Relaxed point defects in Ba2CaMoO6 (Fm-3m)

Each is one defect in a periodic cell, named by the atoms that it adds and removes. Nearby atoms may have rearranged, and its site needn't be the most stable one. Unless it was free, the lattice is the bulk crystal's, which may come from another functional.

Ba in place of one O atom (Ba13Ca6Mo6O35, charge +3, atomic moments summing to 0.9 μB), loosely relaxed in r2SCAN:
60
Lattice="8.3906 4.1953 -4.1953 4.1953 -8.3906 -4.1953 -4.1953 -4.1953 -8.3906" pbc="T T T"
Ba 6.203 -6.226 -14.659
O 6.501 -8.515 -12.673
O 8.235 -6.457 -12.672
Ca 4.225 -8.404 -12.568
O 1.964 -8.204 -12.58
O 4.462 -6.03 -12.587
Mo 4.188 -4.145 -12.58
O 6.096 -3.69 -12.626
O 3.875 -2.194 -12.58
O -0.06 -8.415 -10.739
O 4.258 -4.181 -10.662
Ba 2.124 -6.367 -10.531
Ba 6.318 -6.319 -10.483
Ba 2.205 -1.981 -10.518
Ba 2.111 -10.412 -10.379
O 4.361 -0.112 -10.369
O 4.17 -8.293 -10.274
O 8.297 -4.209 -10.256
O -0.304 -4.215 -10.17
Ba 6.205 -2.345 -9.906
Ba -2.195 -5.342 -8.47
Mo 4.205 -8.399 -8.367
Ca -0.033 -8.324 -8.393
O 0.309 -6.054 -8.444
Mo 0.404 -4.063 -8.385
Ca 12.209 -4.013 -8.388
O 10.193 -3.876 -8.396
O 2.126 -3.787 -8.386
Mo 4.214 0.052 -8.385
O 4.049 -6.517 -8.272
O 8.613 -6.123 -8.335
O 6.448 -4.425 -8.321
Ca 4.25 -4.277 -8.348
Mo 8.353 -4.259 -8.327
O -0.291 -2.281 -8.32
O 8.138 -2.306 -8.265
O 6.101 0.117 -8.336
O 2.297 -8.527 -8.247
O 4.295 -1.907 -8.233
O -0.421 -4.324 -6.654
O 4.163 0.113 -6.467
O 4.417 -8.542 -6.399
O 8.39 -4.248 -6.436
Ba 2.018 -6.343 -6.333
Ba 6.334 -6.279 -6.344
Ba 2.243 -1.911 -6.321
Ba 6.3 2.06 -6.321
Ba 6.307 -2.046 -6.193
O 4.227 -4.299 -6.126
O 8.39 0.023 -6.12
O 2.294 -4.449 -4.327
Ca -0.055 -4.271 -4.34
Mo 4.306 -4.283 -4.269
O 4.131 -2.315 -4.314
O 0.056 -1.956 -4.344
O 1.933 0.047 -4.258
O 4.574 -6.167 -4.207
O 6.499 -0.153 -4.133
Ca 4.22 -0.001 -4.112
Ba 2.062 -2.44 -2.787

Ca in place of one O atom (Ba12Ca7Mo6O35, charge +4), loosely relaxed in r2SCAN:
60
Lattice="8.3906 4.1953 -4.1953 4.1953 -8.3906 -4.1953 -4.1953 -4.1953 -8.3906" pbc="T T T"
Ba 6.271 -6.224 -14.701
O 6.508 -8.468 -12.605
Ca 4.24 -8.346 -12.589
O 1.957 -8.248 -12.584
O 8.312 -6.444 -12.628
O 4.402 -6.028 -12.596
Mo 4.202 -4.178 -12.575
O 6.179 -3.908 -12.601
O 4.218 -2.168 -12.543
O -0.064 -8.36 -10.727
O 4.257 -4.173 -10.665
Ba 2.158 -6.392 -10.505
Ba 6.33 -6.275 -10.477
Ba 2.283 -1.925 -10.526
Ba 2.059 -10.361 -10.397
O 4.159 -8.264 -10.324
O 4.313 -0.04 -10.295
O 8.396 -4.264 -10.242
O -0.777 -4.348 -9.957
Ba 6.162 -2.286 -9.864
Ca 0.045 -8.379 -8.369
Mo 4.208 -8.376 -8.421
O 0.294 -6.063 -8.357
Ca -1.991 -5.943 -8.435
Ca 4.193 -4.236 -8.357
Mo 0.157 -4.092 -8.402
O 10.338 -4.076 -8.368
Ca 12.477 -4.098 -8.392
O 1.94 -3.99 -8.425
O -0.116 -2.283 -8.393
O 8.317 -2.288 -8.392
Mo 4.211 0.082 -8.36
O 2.309 -8.497 -8.33
O 4.098 -6.487 -8.322
O 6.487 -4.332 -8.316
Mo 8.427 -4.235 -8.332
O 4.234 -1.915 -8.257
O 6.111 0.047 -8.311
O 8.539 -6.122 -8.211
O -0.838 -4.326 -6.869
O 4.331 -8.512 -6.486
Ba 6.262 -6.201 -6.382
O 8.432 -4.118 -6.444
O 4.194 0.112 -6.432
Ba 2.14 -6.417 -6.261
Ba 2.28 -1.927 -6.342
Ba 6.332 2.092 -6.279
Ba 6.305 -2.057 -6.218
O 4.238 -4.205 -6.125
O 8.393 0.063 -6.112
O 2.281 -4.339 -4.362
O 0.052 -1.949 -4.429
Ca -0.052 -4.242 -4.309
O 4.165 -2.256 -4.25
O 1.932 0.04 -4.277
O 4.443 -6.115 -4.218
Mo 4.273 -4.222 -4.249
Ca 4.212 0.025 -4.15
O 6.52 0.006 -4.11
Ba 1.986 -2.319 -2.782

Ca in place of one O atom (Ba12Ca7Mo6O35, charge +3, atomic moments summing to 0.9 μB), loosely relaxed in r2SCAN:
60
Lattice="8.3906 4.1953 -4.1953 4.1953 -8.3906 -4.1953 -4.1953 -4.1953 -8.3906" pbc="T T T"
Ba 6.273 -6.226 -14.708
O 6.502 -8.442 -12.588
Ca 4.225 -8.331 -12.585
O 1.942 -8.227 -12.578
O 8.321 -6.448 -12.624
O 4.406 -6.011 -12.609
Mo 4.224 -4.156 -12.577
O 6.191 -3.932 -12.601
O 4.289 -2.165 -12.542
O -0.082 -8.375 -10.73
O 4.259 -4.177 -10.665
Ba 2.123 -6.346 -10.455
Ba 6.321 -6.277 -10.475
Ba 2.249 -1.943 -10.488
Ba 2.081 -10.355 -10.423
O 4.142 -8.235 -10.322
O 4.292 -0.045 -10.283
O 8.398 -4.29 -10.242
O -0.753 -4.358 -10.014
Ba 6.129 -2.281 -9.885
O 1.966 -4.03 -8.476
Ca 0.057 -8.394 -8.372
Mo 4.206 -8.371 -8.424
Ca -1.845 -5.934 -8.443
Ca 4.176 -4.237 -8.352
Mo 0.123 -4.08 -8.382
O 10.337 -4.088 -8.368
Ca 12.483 -4.114 -8.39
O 8.309 -2.291 -8.413
O -0.118 -2.206 -8.378
Mo 4.206 0.082 -8.351
O 2.315 -8.528 -8.332
O 4.113 -6.491 -8.311
O 0.356 -6.147 -8.346
O 6.485 -4.331 -8.321
Mo 8.422 -4.232 -8.336
O 6.107 0.047 -8.291
O 8.529 -6.121 -8.2
O 4.233 -1.911 -8.245
O -0.843 -4.329 -6.807
O 4.319 -8.519 -6.491
Ba 6.286 -6.204 -6.36
O 8.425 -4.094 -6.447
Ba 2.245 -1.948 -6.367
O 4.185 0.116 -6.422
Ba 2.12 -6.399 -6.296
Ba 6.329 2.089 -6.272
Ba 6.301 -2.044 -6.208
O 4.237 -4.212 -6.124
O 8.39 0.07 -6.122
O 2.272 -4.351 -4.362
O 0.058 -1.955 -4.45
Ca -0.061 -4.243 -4.339
O 4.147 -2.26 -4.256
O 1.927 0.028 -4.292
O 4.446 -6.12 -4.217
Mo 4.265 -4.219 -4.248
Ca 4.201 0.02 -4.127
O 6.528 0.041 -4.12
Ba 1.956 -2.317 -2.786

Ca in place of one Mo atom (Ba12Ca7Mo5O36, charge -4), loosely relaxed in r2SCAN:
60
Lattice="8.3906 4.1953 -4.1953 4.1953 -8.3906 -4.1953 -4.1953 -4.1953 -8.3906" pbc="T T T"
Ba 6.284 -6.285 -14.713
Ca 4.177 -8.416 -12.68
O 1.909 -8.386 -12.612
O 6.471 -8.426 -12.643
O 8.323 -6.478 -12.605
O 4.194 -6.118 -12.614
Mo 4.195 -4.196 -12.585
O 6.079 -4.201 -12.567
Ca 8.287 -4.188 -12.59
O 4.198 -2.275 -12.558
Ca 4.215 0.021 -12.488
O -0.06 -8.372 -10.667
O 4.185 -4.17 -10.663
O 4.204 -8.384 -10.577
Ba 2.106 -2.107 -10.456
Ba 6.288 -2.07 -10.493
Ba 2.233 -10.362 -10.394
Ba 2.185 -6.429 -10.358
Ba 6.139 -6.431 -10.354
O 0.054 -4.209 -10.307
O 8.351 -4.174 -10.302
O 4.215 -0.018 -10.279
O 2.002 -8.437 -8.393
Ca 4.196 -8.392 -8.389
O 4.171 -6.202 -8.394
O -0.023 -6.114 -8.394
O 8.449 -6.111 -8.369
O -1.91 -4.209 -8.367
Mo 0.001 -4.2 -8.395
O 6.471 -4.16 -8.374
Mo 8.392 -4.228 -8.419
O 1.91 -4.145 -8.376
Ca 4.178 -4.098 -8.367
O -0.028 -2.29 -8.439
O 8.391 -2.307 -8.369
O 4.196 -1.89 -8.409
Ca 8.408 -0.101 -8.412
Mo 4.194 0.03 -8.358
O 6.114 -0.034 -8.407
O 10.309 -4.168 -8.325
O 0.001 -4.239 -6.483
O 8.369 -4.18 -6.498
O 4.241 -0.023 -6.476
Ba 2.233 -6.392 -6.41
Ba 6.159 -6.42 -6.384
Ba 6.447 2.232 -6.424
Ba 6.299 -2.127 -6.287
O 4.177 -8.386 -6.2
Ba 1.966 -2.001 -6.174
O 4.188 -4.151 -6.1
O 8.403 -0.028 -6.115
O 2.285 -4.247 -4.211
Mo 4.195 -4.193 -4.188
O 4.226 -2.279 -4.187
O 0.026 -2.191 -4.185
O 2.194 0.03 -4.198
Ca 4.301 -0.008 -4.188
O 6.508 0.007 -4.21
O 4.222 -6.103 -4.137
Ba 2.014 -1.969 -2.223

Ca in place of one Mo atom (Ba12Ca7Mo5O36, charge -3, atomic moments summing to 0.9 μB), relaxed in r2SCAN:
60
Lattice="8.3906 4.1953 -4.1953 4.1953 -8.3906 -4.1953 -4.1953 -4.1953 -8.3906" pbc="T T T"
Ba 6.286 -6.265 -14.68
O 6.504 -8.681 -12.766
Ca 4.191 -8.405 -12.667
O 8.049 -6.496 -12.579
O 4.48 -6.102 -12.573
Mo 4.195 -4.196 -12.584
Ca 8.307 -4.188 -12.582
O 3.909 -2.29 -12.596
O 1.902 -8.146 -12.466
O 6.072 -3.898 -12.485
Ca 4.2 0.013 -12.502
O -0.198 -8.325 -10.663
O 4.085 -4.149 -10.67
O 4.403 -8.481 -10.565
Ba 2.103 -2.128 -10.486
Ba 6.3 -2.069 -10.486
Ba 2.209 -10.441 -10.45
Ba 2.135 -6.372 -10.411
Ba 6.205 -6.397 -10.389
O 0.197 -4.263 -10.311
O 8.471 -4.168 -10.298
O 4.36 -0.007 -10.284
O 2.015 -8.765 -8.505
O 6.485 -4.462 -8.482
O -1.902 -4.443 -8.506
O -0.279 -2.304 -8.515
Ca 4.196 -8.392 -8.39
O 3.833 -6.218 -8.435
O 0.244 -6.098 -8.358
O 8.733 -6.092 -8.397
Mo 0.008 -4.193 -8.405
Mo 8.393 -4.225 -8.405
Ca 4.189 -4.115 -8.371
O 8.092 -2.311 -8.396
O 4.494 -1.886 -8.381
Ca 8.397 -0.082 -8.406
Mo 4.192 0.028 -8.373
O 1.89 -3.874 -8.259
O 6.101 0.262 -8.296
O 10.277 -3.907 -8.208
O -0.136 -4.192 -6.495
O 8.227 -4.192 -6.495
O 4.115 -0.029 -6.48
Ba 2.164 -6.356 -6.366
Ba 6.378 2.197 -6.395
Ba 6.182 -6.343 -6.326
Ba 6.287 -2.129 -6.291
O 3.987 -8.304 -6.214
Ba 2.032 -2.037 -6.218
O 4.331 -4.201 -6.088
O 8.501 -0.046 -6.108
O 2.306 -4.521 -4.324
O 6.514 -0.298 -4.293
Mo 4.187 -4.2 -4.178
O 3.951 -2.296 -4.225
Ca 4.278 -0.01 -4.196
O 4.475 -6.089 -4.066
O 0.364 -2.175 -4.148
O 2.181 0.374 -4.078
Ba 2.062 -2.02 -2.172

Mo in place of one O atom (Ba12Ca6Mo7O35, charge +2), loosely relaxed in r2SCAN:
60
Lattice="8.3906 4.1953 -4.1953 4.1953 -8.3906 -4.1953 -4.1953 -4.1953 -8.3906" pbc="T T T"
Ba 6.308 -6.277 -14.74
O 6.245 -3.826 -12.772
O 4.393 -5.964 -12.701
Ca 4.181 -8.406 -12.59
O 6.418 -8.341 -12.566
O 1.946 -8.237 -12.585
Mo 4.326 -4.122 -12.608
O 8.295 -6.446 -12.432
O 4.715 -2.031 -12.318
O -0.031 -8.521 -10.742
O 4.279 -4.216 -10.689
Ba 2.051 -10.485 -10.457
Ba 2.124 -6.368 -10.528
Ba 2.185 -1.995 -10.525
Ba 6.297 -6.323 -10.419
O 0.074 -3.944 -10.403
O 4.203 -8.228 -10.343
O 4.199 0.121 -10.262
O 8.353 -4.052 -10.247
Ba 6.113 -2.312 -9.648
O 0.195 -6.222 -8.725
Mo -0.053 -4.156 -8.589
O 2.274 -8.495 -8.451
O 8.472 -6.118 -8.532
Ca 8.325 -0.044 -8.486
Ca 0.037 -8.432 -8.4
Mo 4.176 -8.386 -8.44
O 10.352 -4.189 -8.377
O 3.991 -1.908 -8.358
Mo 4.114 0.062 -8.35
O 4.073 -6.486 -8.313
Ca 4.041 -4.254 -8.341
Mo 8.439 -4.256 -8.343
O 6.049 -0.009 -8.275
O 6.475 -4.361 -8.242
O -0.274 -2.31 -8.222
Mo -1.636 -5.86 -8.063
O 8.349 -2.31 -8.149
O 1.796 -4.209 -8.048
O -0.718 -4.711 -6.65
O 4.171 -8.532 -6.532
Ba 6.255 -6.223 -6.385
O 8.478 -4.375 -6.441
O 4.158 -0.049 -6.442
Ba 6.289 2.098 -6.361
Ba 2.016 -6.339 -6.327
Ba 2.13 -2.028 -6.349
Ba 6.262 -2.08 -6.174
O 4.275 -4.106 -6.135
O 8.413 0.253 -6.126
O 0.037 -1.945 -4.441
O 4.366 -6.109 -4.348
O 2.275 -4.271 -4.34
Ca 4.189 -8.313 -4.248
Mo 4.226 -4.21 -4.249
O 4.195 -2.253 -4.163
Ca 4.25 0.03 -4.233
O 1.915 0.07 -4.22
O 6.643 0.3 -4.205
Ba 2.046 -2.152 -2.586

Mo in place of one O atom (Ba12Ca6Mo7O35, charge +4, atomic moments summing to 1.8 μB), loosely relaxed in r2SCAN:
60
Lattice="8.3906 4.1953 -4.1953 4.1953 -8.3906 -4.1953 -4.1953 -4.1953 -8.3906" pbc="T T T"
Ba 6.32 -6.282 -14.731
O 4.325 -6.017 -12.691
O 6.225 -3.875 -12.68
Ca 4.201 -8.403 -12.587
O 1.95 -8.296 -12.612
Mo 4.265 -4.212 -12.594
Ca 8.439 -4.243 -12.572
O 6.444 -8.322 -12.531
O 8.352 -6.451 -12.448
O 4.668 -2.039 -12.412
O -0.023 -8.512 -10.735
O 4.294 -4.188 -10.699
Ba 2.116 -6.433 -10.505
Ba 2.229 -1.935 -10.545
Ba 2.037 -10.422 -10.398
Ba 6.324 -6.31 -10.415
O 4.176 -8.245 -10.334
O -0.072 -3.895 -10.344
O 4.193 0.096 -10.262
O 8.353 -4.022 -10.243
Ba 6.114 -2.296 -9.65
O 0.031 -6.205 -8.793
Mo 0.023 -4.098 -8.567
O 8.456 -6.102 -8.526
O 2.289 -8.425 -8.403
Mo 4.204 -8.381 -8.436
Ca 4.073 -4.254 -8.354
O 10.361 -4.189 -8.391
O 3.995 -1.92 -8.36
Ca 8.349 -0.028 -8.393
O 4.152 -6.48 -8.331
Mo 8.442 -4.244 -8.344
O 6.075 -0.015 -8.31
Mo 4.136 0.067 -8.34
O 6.476 -4.315 -8.221
O 8.369 -2.29 -8.191
Mo -1.8 -5.98 -8.129
O 1.779 -4.362 -8.127
O -0.141 -2.324 -8.149
O -1.025 -4.57 -6.947
O 4.237 -8.496 -6.518
Ba 6.232 -6.195 -6.413
O 8.505 -4.352 -6.446
O 4.21 -0.054 -6.44
Ba 2.141 -6.413 -6.26
Ba 2.189 -1.996 -6.313
Ba 6.316 2.112 -6.343
Ba 6.244 -2.119 -6.191
O 4.224 -4.103 -6.134
O 8.443 0.232 -6.086
O 0.018 -1.94 -4.411
O 4.361 -6.107 -4.344
O 2.279 -4.258 -4.324
O 1.938 0.027 -4.26
Ca 4.171 -8.283 -4.224
Mo 4.235 -4.211 -4.242
Ca 4.267 0.041 -4.221
O 6.633 0.288 -4.167
O 4.244 -2.254 -4.149
Ba 2.063 -2.165 -2.64

Mo in place of one O atom (Ba12Ca6Mo7O35, charge +6), loosely relaxed in r2SCAN:
60
Lattice="8.3906 4.1953 -4.1953 4.1953 -8.3906 -4.1953 -4.1953 -4.1953 -8.3906" pbc="T T T"
Ba 6.169 -6.247 -14.648
O 6.547 -8.532 -12.958
O 8.208 -6.545 -12.703
O 0.988 -10.799 -12.59
Ca 4.199 -8.47 -12.618
O 4.281 -6.172 -12.578
Mo 4.142 -4.264 -12.615
O 6.055 -4.105 -12.564
O 4.037 -2.329 -12.639
O 1.862 -8.224 -12.505
Ca 8.274 -4.227 -12.538
O 5.197 -0.059 -10.822
O -0.103 -8.501 -10.735
O 4.058 -4.221 -10.684
Ba 2.327 -6.364 -10.596
Ba 2.167 -2.08 -10.605
Ba 6.232 -6.247 -10.496
Ba 6.265 -2.428 -10.409
O 4.201 -8.418 -10.283
O 8.43 -4.256 -10.304
O 0.264 -4.203 -10.344
Ba 1.971 -9.954 -9.866
Mo 0.334 -4.419 -8.6
O 4.309 -1.851 -8.56
O 0.187 -6.162 -8.455
Ca 12.301 -4.36 -8.522
O 6.446 -4.287 -8.464
O 8.235 -2.279 -8.467
O 4.18 -6.427 -8.441
O 8.538 -6.094 -8.383
Mo 8.367 -4.177 -8.393
Ca 4.211 -4.147 -8.354
O -0.468 -2.475 -8.411
Ca 8.321 -0.018 -8.448
Mo 4.269 -8.296 -8.323
O 10.263 -3.972 -8.264
O 2.291 -8.248 -8.196
Mo 4.161 -0.029 -8.199
O 6.013 0.171 -8.239
O 1.957 -3.953 -8.078
Mo -1.952 -3.473 -7.676
O -0.477 -4.237 -6.668
Ba 6.324 -6.156 -6.57
O 8.262 -4.198 -6.491
O 4.295 -8.355 -6.447
O 3.913 -0.051 -6.442
Ba 6.41 -2.114 -6.322
Ba 6.28 2.079 -6.25
Ba 2.124 -6.37 -6.231
Ba 1.942 -2.007 -6.156
O 8.409 -0.059 -6.15
O 4.251 -4.406 -6.025
O 2.319 -4.433 -4.27
O 6.444 -0.177 -4.314
Mo 4.191 -3.984 -4.208
O 3.972 -2.219 -4.235
O 0.023 -1.883 -4.173
O 1.943 0.081 -4.155
Ca 4.211 0.054 -4.21
Ba 1.91 -2.249 -2.153

Mo in place of one O atom (Ba12Ca6Mo7O35, charge +8), loosely relaxed in r2SCAN:
60
Lattice="8.3906 4.1953 -4.1953 4.1953 -8.3906 -4.1953 -4.1953 -4.1953 -8.3906" pbc="T T T"
Ba 6.291 -6.326 -14.732
O 8.337 -6.568 -12.895
Ca 4.107 -8.389 -12.609
O 6.451 -8.441 -12.617
Mo 4.057 -4.34 -12.523
O 4.264 -6.078 -12.439
O 1.768 -8.314 -12.348
Ca 8.675 -4.623 -12.253
O 6.35 -4.122 -12.214
O 4.182 -3.654 -10.866
Ba 2.036 -10.393 -10.451
Ba 1.942 -6.395 -10.514
Ba 2.119 -1.842 -10.461
O 4.206 -8.398 -10.406
Ba 6.359 -6.364 -10.427
O 4.326 -0.211 -10.305
O -0.525 -7.76 -10.168
O 8.594 -4.474 -10.139
Ba 6.25 -2.068 -10.014
O -0.511 -4.861 -9.84
Mo -1.366 -6.88 -8.836
O -2.743 -5.778 -8.659
O -0.212 -2.354 -8.671
O 2.218 -8.203 -8.608
Mo 4.077 -8.231 -8.552
O 4.107 -6.375 -8.618
Ca 4.19 -4.164 -8.531
O 6.497 -4.252 -8.405
O 1.858 -4.191 -8.356
O 8.441 -2.3 -8.43
Mo 4.18 -0.017 -8.397
Mo 8.417 -4.238 -8.284
Mo 0.109 -4.055 -8.327
O 10.388 -4.232 -8.234
O 4.157 -1.943 -8.227
O 6.111 -0.033 -8.206
O 8.442 -6.145 -8.036
O -0.027 -6.382 -7.799
O 4.14 -8.302 -6.611
O -0.466 -4.127 -6.642
Ba 6.218 -6.273 -6.525
O 4.142 0.174 -6.469
O 8.346 -4.026 -6.409
Ba 6.22 -2.144 -6.387
Ba 2.141 -1.846 -6.401
Ba 6.362 2.015 -6.277
Ba 2.119 -6.46 -6.15
O 4.281 -4.321 -6.228
O 8.711 0.367 -5.809
Mo 4.152 -4.176 -4.468
O -0.221 -1.855 -4.366
Ca -0.044 -4.198 -4.28
O 2.283 -4.219 -4.295
O 4.141 -2.287 -4.317
O 6.488 0.027 -4.276
O 1.871 0.151 -4.334
Ca 4.196 -8.27 -4.199
Ca 4.165 0.042 -4.228
O 4.189 -6.003 -3.982
Ba 1.788 -1.93 -2.986

Mo in place of one O atom (Ba12Ca6Mo7O35, charge -2), loosely relaxed in r2SCAN:
60
Lattice="8.3906 4.1953 -4.1953 4.1953 -8.3906 -4.1953 -4.1953 -4.1953 -8.3906" pbc="T T T"
Ba 6.272 -6.256 -14.714
O 1.95 -8.236 -12.787
O 8.168 -6.44 -12.717
O 6.174 -4.084 -12.687
O 4.328 -2.19 -12.652
Ca 0.011 -12.523 -12.559
Ca 4.167 -8.419 -12.576
Mo 4.248 -4.168 -12.579
Ca 8.413 -4.241 -12.593
O 4.279 -6.1 -12.539
O 6.416 -8.53 -12.375
O 0.12 -8.235 -10.734
O 4.354 -4.079 -10.636
Ba 6.273 -6.266 -10.49
Ba 2.107 -10.473 -10.427
Ba 2.072 -6.178 -10.419
O -0.059 -4.254 -10.377
Ba 2.045 -2.192 -10.407
O 3.983 -8.391 -10.332
O 8.311 -4.265 -10.258
O 4.062 -0.102 -10.235
Ba 6.282 -2.046 -9.865
O 4.114 -6.436 -8.511
O 10.373 -4.18 -8.498
O 1.975 -4.123 -8.458
Mo 4.159 -8.341 -8.429
Mo -1.953 -6.065 -8.397
Mo -0.277 -4.295 -8.412
Ca 4.181 -4.185 -8.369
Mo 8.456 -4.216 -8.353
O -0.419 -2.312 -8.415
O 6.099 0.156 -8.382
O 2.245 -8.469 -8.274
O 0.145 -6.238 -8.332
O 8.477 -6.123 -8.272
O 8.436 -2.273 -8.336
Mo 4.133 0.045 -8.331
O 6.52 -4.223 -8.203
O 4.275 -1.887 -8.13
O 4.261 -8.287 -6.52
O 4.296 0.289 -6.45
Ba 2.028 -6.221 -6.364
O -0.017 -4.189 -6.445
O 8.604 -4.165 -6.434
Ba 2.003 -2.243 -6.437
Ba 6.293 -6.273 -6.329
Ba 6.385 2.118 -6.258
Ba 6.346 -2.043 -6.21
O 4.118 -4.42 -6.132
O 8.352 -0.016 -6.142
O 4.147 -2.261 -4.465
O 1.906 0.104 -4.379
O 2.299 -4.287 -4.18
Ca 0.013 -4.171 -4.197
Mo 4.256 -4.205 -4.244
O 0.038 -1.893 -4.247
Ca 4.22 0.037 -4.24
O 4.389 -6.122 -4.056
O 6.51 0.038 -4.114
Ba 2.176 -2.011 -2.721

Mo in place of one O atom (Ba12Ca6Mo7O35, charge +3, atomic moments summing to 0.9 μB), loosely relaxed in r2SCAN:
60
Lattice="8.3906 4.1953 -4.1953 4.1953 -8.3906 -4.1953 -4.1953 -4.1953 -8.3906" pbc="T T T"
Ba 6.307 -6.28 -14.733
O 4.367 -5.985 -12.699
O 6.231 -3.841 -12.711
Ca 4.2 -8.398 -12.589
O 1.95 -8.284 -12.585
Mo 4.286 -4.157 -12.595
O 6.44 -8.313 -12.548
O 8.347 -6.446 -12.434
O 4.663 -2.059 -12.328
O -0.038 -8.545 -10.743
O 4.265 -4.227 -10.685
Ba 2.135 -6.4 -10.527
Ba 2.207 -1.952 -10.54
Ba 2.049 -10.439 -10.443
Ba 6.316 -6.312 -10.423
O 4.207 -8.219 -10.337
O -0.028 -3.867 -10.346
O 4.203 0.118 -10.257
O 8.39 -4.052 -10.244
Ba 6.099 -2.315 -9.68
O 0.071 -6.207 -8.862
Mo 0.021 -4.121 -8.559
O 2.28 -8.437 -8.461
O 8.463 -6.113 -8.517
Ca 0.041 -8.422 -8.389
Mo 4.19 -8.381 -8.44
O 10.359 -4.193 -8.359
O 3.979 -1.913 -8.364
Ca 8.335 -0.035 -8.442
O 4.129 -6.482 -8.306
Ca 4.058 -4.254 -8.345
Mo 8.437 -4.253 -8.347
O 6.065 -0.029 -8.282
Mo 4.131 0.067 -8.346
O 6.479 -4.342 -8.243
O 8.36 -2.298 -8.197
Mo -1.732 -5.922 -8.123
O -0.123 -2.301 -8.149
O 1.784 -4.347 -8.029
O -0.946 -4.593 -6.846
O 4.17 -8.53 -6.532
Ba 6.249 -6.208 -6.392
O 8.483 -4.348 -6.444
O 4.18 -0.052 -6.434
Ba 2.122 -6.415 -6.261
Ba 2.162 -2.001 -6.325
Ba 6.294 2.101 -6.349
Ba 6.261 -2.095 -6.189
O 4.265 -4.09 -6.132
O 8.423 0.24 -6.105
O 4.357 -6.115 -4.367
O 0.016 -1.94 -4.434
O 2.277 -4.267 -4.345
Ca 4.19 -8.315 -4.239
Mo 4.228 -4.213 -4.242
O 1.925 0.043 -4.228
Ca 4.256 0.032 -4.21
O 6.627 0.29 -4.179
O 4.231 -2.26 -4.142
Ba 2.04 -2.168 -2.627

Mo in place of one O atom (Ba12Ca6Mo7O35, charge +5, atomic moments summing to 0.9 μB), loosely relaxed in r2SCAN:
60
Lattice="8.3906 4.1953 -4.1953 4.1953 -8.3906 -4.1953 -4.1953 -4.1953 -8.3906" pbc="T T T"
Ba 6.341 -6.279 -14.716
O 4.263 -6.059 -12.693
O 6.241 -3.962 -12.679
Ca 4.206 -8.411 -12.586
O 1.958 -8.299 -12.624
Mo 4.211 -4.282 -12.581
Ca 8.475 -4.284 -12.558
O 6.45 -8.318 -12.524
O 8.359 -6.456 -12.441
O 4.648 -2.021 -12.402
O 0.007 -8.496 -10.73
O 4.341 -4.153 -10.72
Ba 2.093 -6.462 -10.505
Ba 2.246 -1.908 -10.55
Ba 2.034 -10.422 -10.379
Ba 6.342 -6.293 -10.412
O 4.17 -8.248 -10.336
O -0.06 -3.932 -10.327
O 4.196 0.096 -10.254
O 8.373 -3.998 -10.237
Ba 6.175 -2.231 -9.593
O -0.119 -6.224 -8.808
Mo 0.013 -4.088 -8.556
O 8.486 -6.095 -8.526
O 2.293 -8.386 -8.394
Mo 4.209 -8.36 -8.442
Ca 4.087 -4.238 -8.368
O 10.385 -4.183 -8.383
O 4.003 -1.917 -8.361
O 4.151 -6.461 -8.35
Mo 8.458 -4.236 -8.338
O 6.096 0.019 -8.308
Ca 8.375 -0.008 -8.304
Mo 4.141 0.065 -8.334
Mo -1.907 -6.185 -8.188
O 6.494 -4.308 -8.226
O -0.116 -2.343 -8.154
O 8.402 -2.278 -8.167
O 1.731 -4.377 -8.121
O -1.254 -4.564 -7.188
O 4.261 -8.474 -6.518
Ba 6.229 -6.179 -6.424
O 8.518 -4.366 -6.444
O 4.224 -0.06 -6.44
Ba 2.204 -1.979 -6.305
Ba 6.322 2.13 -6.335
Ba 2.185 -6.418 -6.221
Ba 6.222 -2.147 -6.193
O 4.217 -4.114 -6.14
O 8.465 0.276 -6.032
O 0.012 -1.921 -4.407
O 4.375 -6.097 -4.336
O 2.293 -4.254 -4.311
O 1.945 0.055 -4.278
Ca 4.194 -8.249 -4.212
Mo 4.241 -4.207 -4.238
O 4.26 -2.248 -4.167
Ca 4.266 0.052 -4.226
O 6.611 0.235 -4.143
Ba 2.084 -2.112 -2.697

Mo in place of one O atom (Ba12Ca6Mo7O35, charge +7, atomic moments summing to 0.9 μB), loosely relaxed in r2SCAN:
60
Lattice="8.3906 4.1953 -4.1953 4.1953 -8.3906 -4.1953 -4.1953 -4.1953 -8.3906" pbc="T T T"
Ba 6.308 -6.306 -14.702
O 8.378 -6.554 -12.813
Ca 4.104 -8.422 -12.605
O 6.454 -8.438 -12.62
O 4.222 -6.095 -12.465
Mo 4.139 -4.341 -12.539
O 1.774 -8.315 -12.34
O 6.259 -4.145 -12.297
Ca 8.591 -4.541 -12.24
O 4.172 -3.714 -10.83
Ba 1.956 -6.385 -10.505
Ba 2.131 -1.88 -10.461
Ba 2.025 -10.392 -10.431
O 4.19 -8.388 -10.406
Ba 6.355 -6.356 -10.441
O 4.32 -0.182 -10.297
O -0.485 -7.8 -10.225
O 8.587 -4.487 -10.117
Ba 6.269 -2.106 -10.075
O -0.499 -4.855 -9.877
Mo -1.359 -6.815 -8.947
O -0.253 -2.403 -8.657
O 2.203 -8.225 -8.581
O 4.087 -6.377 -8.616
O -2.781 -5.766 -8.614
Mo 4.062 -8.237 -8.545
Ca 4.202 -4.167 -8.517
O 6.498 -4.258 -8.39
O 8.443 -2.305 -8.423
Mo 4.192 -0.022 -8.396
O 1.871 -4.153 -8.335
Mo 8.419 -4.24 -8.267
Mo 0.115 -4.115 -8.298
O 10.384 -4.235 -8.217
O 4.162 -1.945 -8.225
O 6.112 -0.055 -8.213
O 8.436 -6.148 -8.008
O 0.027 -6.28 -7.836
O 4.138 -8.291 -6.608
O -0.442 -4.103 -6.597
Ba 6.224 -6.295 -6.511
O 4.142 0.151 -6.459
O 8.342 -4.023 -6.394
Ba 6.241 -2.125 -6.376
Ba 2.139 -1.845 -6.403
Ba 6.349 2.017 -6.298
Ba 2.102 -6.452 -6.156
O 4.305 -4.336 -6.213
O 8.66 0.314 -5.895
Mo 4.158 -4.174 -4.453
O -0.238 -1.849 -4.37
Ca -0.046 -4.206 -4.254
O 2.28 -4.214 -4.332
O 4.152 -2.28 -4.345
O 6.541 0.114 -4.27
O 1.867 0.155 -4.339
Ca 4.189 -8.268 -4.202
Ca 4.197 0.045 -4.221
O 4.184 -6.001 -3.964
Ba 1.788 -1.939 -3.01
